Relaxed structures: I222 Ag2BaSnSe4(001) on P63mc MgTe(10-10)

2 cells of Ag2BaSnSe4(001) on 3 of MgTe(10-10), with [010] along [0001]; the film is strained by −0.6% and −4.3% in the plane and +3.4% along its normal. The learned potential PET-MAD placed the film on the substrate, for up to three pairs of terminations. DFT then relaxed up to 6 Å on each side of the interface, with the rest of the substrate held and the rest of the film rigid, and the same atoms of each slab alone.

The interface (24 Ag, 12 Ba, 30 Mg, 48 Se, 12 Sn and 30 Te atoms), relaxed in r2SCAN+rVV10:
156
Lattice="0 7.4361 0 -13.6631 0 0 0 0 57.6" pbc="T T F"
Te -9.111 4.424 6.754
Te -4.556 4.424 6.754
Te -0.002 4.424 6.754
Mg -13.662 6.939 7.614
Mg -9.107 6.939 7.614
Mg -4.553 6.939 7.614
Mg -11.387 3.749 8.177
Mg -6.833 3.749 8.177
Mg -2.278 3.749 8.177
Te -11.383 0.881 8.312
Te -6.829 0.881 8.312
Te -2.275 0.881 8.312
Te -11.386 4.636 10.882
Te -6.832 4.636 10.882
Te -2.277 4.636 10.882
Mg -11.387 7.42 10.973
Mg -6.833 7.42 10.973
Mg -2.279 7.42 10.973
Te -9.109 0.947 12.227
Te -4.554 0.947 12.227
Te 0 0.947 12.227
Mg -9.109 3.738 12.227
Mg -4.554 3.738 12.227
Mg 0 3.738 12.227
Mg -9.109 0.02 14.856
Mg -4.554 0.02 14.856
Mg 0 0.02 14.856
Te -9.109 4.665 14.856
Te -4.554 4.665 14.856
Te 0 4.665 14.856
Te -11.386 0.947 16.171
Te -6.832 0.947 16.171
Te -2.277 0.947 16.171
Mg -11.386 3.738 16.171
Mg -6.832 3.738 16.171
Mg -2.277 3.738 16.171
Mg -11.386 0.02 18.8
Mg -6.832 0.02 18.8
Mg -2.277 0.02 18.8
Te -11.386 4.665 18.8
Te -6.832 4.665 18.8
Te -2.277 4.665 18.8
Te -4.566 0.963 20.066
Mg -13.661 3.678 20.103
Mg -9.104 3.734 20.055
Mg -4.559 3.743 20.087
Te -0.005 0.877 20.171
Te -9.105 0.958 20.166
Te -9.114 4.85 22.607
Mg -4.677 0.119 22.696
Te -4.457 4.711 22.699
Te -13.616 4.486 22.784
Mg -0.082 7.31 22.812
Mg -9.047 0.228 22.886
Mg -2.265 3.335 23.844
Mg -11.204 3.507 23.811
Mg -6.841 3.962 23.872
Te -2.422 0.585 24.132
Te -11.456 0.78 24.193
Te -6.766 1.242 24.226
Se -6.697 5.684 25.991
Se -9.773 3.029 26.25
Ag -4.589 4.411 26.307
Se -13.521 6.245 26.34
Se -2.507 3.07 26.482
Ag -11.605 4.692 26.572
Ba -4.854 0.809 27.466
Sn -8.202 4.467 27.63
Sn -1.28 4.837 27.839
Ba -11.676 0.954 27.855
Se -9.435 6.188 29.053
Se -6.793 3.024 29.157
Se -2.834 6.255 29.245
Se -13.576 3.278 29.34
Ag -4.784 4.597 29.296
Ag -11.477 4.736 29.502
Ag -1.336 1.009 30.529
Ag -8.166 0.908 30.575
Se -10.184 2.438 30.585
Se -3.411 2.469 30.553
Se -6.128 6.841 30.569
Se -12.994 6.876 30.599
Sn -11.61 0.961 32.047
Sn -4.778 0.961 32.047
Ba -8.195 4.678 32.049
Ba -1.364 4.678 32.049
Se -12.992 2.462 33.535
Se -6.161 2.462 33.535
Se -10.226 6.895 33.537
Se -3.394 6.895 33.537
Ag -8.194 0.962 33.552
Ag -1.363 0.962 33.552
Se -9.577 3.171 34.88
Se -2.745 3.171 34.88
Ag -11.606 4.68 34.857
Ag -4.775 4.68 34.857
Se -13.642 6.181 34.875
Se -6.811 6.181 34.875
Ba -11.611 0.96 36.364
Ba -4.779 0.96 36.364
Sn -8.194 4.679 36.362
Sn -1.363 4.679 36.362
Se -13.642 3.177 37.852
Se -6.81 3.177 37.852
Ag -11.61 4.68 37.867
Ag -4.778 4.68 37.867
Se -9.576 6.181 37.85
Se -2.745 6.181 37.85
Ag -8.191 0.962 39.173
Ag -1.359 0.962 39.173
Se -10.227 2.462 39.19
Se -3.395 2.462 39.19
Se -12.992 6.889 39.195
Se -6.161 6.889 39.195
Sn -11.61 0.961 40.678
Sn -4.778 0.961 40.678
Ba -8.195 4.678 40.68
Ba -1.364 4.678 40.68
Ag -8.194 0.962 42.183
Ag -1.363 0.962 42.183
Se -12.992 2.462 42.166
Se -6.161 2.462 42.166
Se -10.226 6.895 42.168
Se -3.394 6.895 42.168
Se -9.577 3.171 43.511
Se -2.745 3.171 43.511
Ag -11.606 4.68 43.488
Ag -4.775 4.68 43.488
Se -13.642 6.181 43.505
Se -6.811 6.181 43.505
Ba -11.611 0.96 44.995
Ba -4.779 0.96 44.995
Sn -8.194 4.679 44.993
Sn -1.363 4.679 44.993
Se -13.641 3.161 46.462
Se -6.809 3.161 46.462
Ag -11.607 4.683 46.52
Ag -4.776 4.683 46.52
Se -9.572 6.203 46.461
Se -2.741 6.203 46.461
Ag -8.19 0.968 47.739
Ag -1.358 0.968 47.739
Se -10.271 2.452 47.871
Se -3.44 2.452 47.871
Se -12.949 6.907 47.881
Se -6.117 6.907 47.881
Ba -8.199 4.682 49.138
Ba -1.368 4.682 49.138
Sn -11.61 0.966 49.472
Sn -4.778 0.966 49.472
Ag -8.187 0.971 50.709
Ag -1.355 0.971 50.709
Se -13.077 2.52 50.832
Se -6.246 2.52 50.832
Se -10.13 6.866 50.836
Se -3.298 6.866 50.836

The strained slab of I222 Ag2BaSnSe4(001) alone (24 Ag, 12 Ba, 48 Se and 12 Sn atoms), relaxed in r2SCAN+rVV10:
96
Lattice="0 7.4361 0 -13.6631 0 0 0 0 38.4" pbc="T T F"
Se -9.677 3.136 6.879
Se -2.843 3.135 6.881
Se -13.554 6.226 6.885
Se -6.721 6.224 6.883
Ag -11.615 4.681 7.04
Ag -4.782 4.679 7.039
Sn -8.196 4.675 8.235
Sn -1.365 4.676 8.238
Ba -11.607 0.956 8.571
Ba -4.776 0.955 8.57
Se -6.85 3.185 9.818
Se -0.017 3.187 9.82
Se -9.54 6.158 9.826
Se -2.711 6.157 9.828
Ag -11.612 4.674 10.008
Ag -4.782 4.672 10.008
Ag -8.195 0.953 11.175
Ag -1.363 0.954 11.174
Se -10.229 2.476 11.267
Se -3.398 2.476 11.266
Se -12.992 6.869 11.266
Se -6.16 6.869 11.266
Sn -11.608 0.951 12.727
Sn -4.776 0.951 12.727
Ba -8.193 4.668 12.729
Ba -1.362 4.668 12.729
Ag -8.192 0.952 14.232
Ag -1.361 0.952 14.232
Se -12.99 2.453 14.215
Se -6.159 2.453 14.215
Se -10.224 6.885 14.217
Se -3.392 6.885 14.217
Ag -11.604 4.67 15.537
Ag -4.773 4.67 15.537
Se -9.575 3.161 15.56
Se -2.743 3.161 15.56
Se -13.64 6.171 15.554
Se -6.809 6.171 15.554
Ba -11.609 0.95 17.044
Ba -4.777 0.95 17.044
Sn -8.192 4.669 17.042
Sn -1.361 4.669 17.042
Se -13.64 3.167 18.532
Se -6.808 3.167 18.532
Ag -11.608 4.67 18.547
Ag -4.776 4.67 18.547
Se -9.574 6.171 18.53
Se -2.743 6.171 18.53
Ag -8.188 0.952 19.852
Ag -1.357 0.952 19.852
Se -10.225 2.453 19.87
Se -3.393 2.453 19.87
Se -12.991 6.88 19.875
Se -6.159 6.88 19.875
Sn -11.608 0.951 21.357
Sn -4.776 0.951 21.357
Ba -8.193 4.668 21.36
Ba -1.362 4.668 21.36
Se -12.99 2.453 22.846
Se -6.159 2.453 22.846
Se -10.224 6.885 22.848
Se -3.392 6.885 22.848
Ag -8.192 0.952 22.863
Ag -1.361 0.952 22.863
Se -9.575 3.161 24.19
Se -2.743 3.161 24.19
Ag -11.604 4.67 24.168
Ag -4.773 4.67 24.168
Se -13.64 6.171 24.185
Se -6.809 6.171 24.185
Ba -11.609 0.95 25.675
Ba -4.777 0.95 25.675
Sn -8.192 4.669 25.673
Sn -1.361 4.669 25.673
Se -13.639 3.152 27.142
Se -6.807 3.152 27.142
Se -9.57 6.193 27.14
Se -2.739 6.193 27.14
Ag -11.605 4.673 27.2
Ag -4.774 4.673 27.2
Ag -8.188 0.958 28.419
Ag -1.356 0.958 28.419
Se -10.269 2.442 28.551
Se -3.438 2.442 28.551
Se -12.947 6.897 28.56
Se -6.115 6.897 28.56
Ba -8.197 4.672 29.817
Ba -1.366 4.672 29.817
Sn -11.608 0.956 30.151
Sn -4.776 0.956 30.151
Ag -8.184 0.961 31.389
Ag -1.353 0.961 31.389
Se -13.075 2.51 31.512
Se -6.244 2.51 31.512
Se -10.128 6.856 31.516
Se -3.296 6.856 31.516
